Relaxed structures: Si/Si0.78125Ge0.1875Sn0.03125 on Si(001)

Each layer is strained to the substrate's lattice, and an alloy is one quasirandom cell.

A superlattice of the two layers (Ge9Si85Sn2), relaxed in r2SCAN:
96
Lattice="7.682 0 0 0 7.682 0 0 0 32.9564" pbc="T T T"
Si 0.006 3.855 0.678
Si 3.834 3.858 0.673
Si 0.038 7.66 0.724
Si 3.803 7.658 0.718
Si 1.921 3.841 2.042
Si 5.76 3.847 2.026
Si 5.76 7.672 2.031
Si 1.922 7.68 2.099
Si 1.922 1.932 3.417
Si 5.76 1.92 3.383
Si 1.921 5.748 3.422
Si 5.761 5.759 3.399
Si 3.848 1.925 4.758
Si 7.675 1.924 4.756
Si 3.846 5.756 4.764
Si 7.677 5.757 4.764
Si 3.843 0.001 6.113
Si 7.68 0.001 6.112
Si 3.845 3.839 6.119
Si 7.678 3.839 6.118
Si 1.92 0.002 7.47
Si 5.761 0.001 7.471
Si 1.92 3.84 7.47
Si 5.762 3.841 7.471
Si 1.92 1.922 8.829
Si 5.761 1.924 8.823
Si 1.92 5.762 8.827
Si 5.761 5.759 8.822
Si 3.846 1.926 10.181
Si 7.677 1.926 10.18
Si 3.846 5.758 10.181
Si 7.677 5.759 10.18
Si 3.855 0.002 11.526
Si 7.668 0.002 11.526
Si 3.843 3.842 11.547
Si 7.68 3.842 11.545
Si 1.92 0.002 12.844
Si 5.762 0.003 12.908
Si 1.919 3.844 12.902
Si 5.763 3.842 12.911
Si 1.919 1.891 14.219
Si 1.919 5.797 14.22
Si 5.762 1.923 14.276
Si 5.763 5.764 14.269
Si 0.028 1.898 15.607
Si 3.813 1.902 15.602
Si 0.024 5.79 15.602
Si 3.817 5.787 15.596
Si 0.126 3.847 16.9
Si 3.717 3.847 16.898
Si 0.005 0 17.011
Si 3.835 0.001 16.996
Si 5.753 0.014 18.366
Sn 5.762 3.831 18.356
Si 1.922 3.851 18.379
Si 1.928 7.675 18.371
Si 1.927 1.911 19.719
Si 5.754 1.806 19.829
Si 1.928 5.774 19.763
Ge 5.753 5.878 19.875
Ge 0.026 1.867 21.157
Ge 3.814 1.896 21.186
Si 0.048 5.807 21.174
Si 3.792 5.781 21.208
Ge 0.031 3.865 22.543
Si 3.812 3.859 22.556
Si 0.023 7.653 22.591
Si 3.819 7.659 22.6
Si 1.918 7.676 23.941
Si 5.766 7.669 23.94
Si 1.941 3.848 23.964
Ge 5.74 3.851 23.96
Si 1.901 1.897 25.279
Si 5.782 1.89 25.323
Si 1.924 5.787 25.307
Si 5.758 5.79 25.355
Si 0.025 1.895 26.676
Ge 3.817 1.889 26.687
Si 0.023 5.786 26.68
Si 3.818 5.793 26.69
Si 0.118 3.843 27.973
Si 3.725 3.869 28
Si 0.01 7.68 28.088
Si 3.832 7.655 28.122
Si 5.768 0.007 29.461
Sn 5.769 3.833 29.452
Si 1.915 3.852 29.456
Si 1.913 7.67 29.477
Si 1.919 1.92 30.806
Si 5.762 1.803 30.918
Si 1.913 5.76 30.859
Ge 5.769 5.877 30.977
Ge 0.028 1.896 32.261
Ge 3.813 1.896 32.259
Si 0.051 5.779 32.297
Si 3.79 5.779 32.283
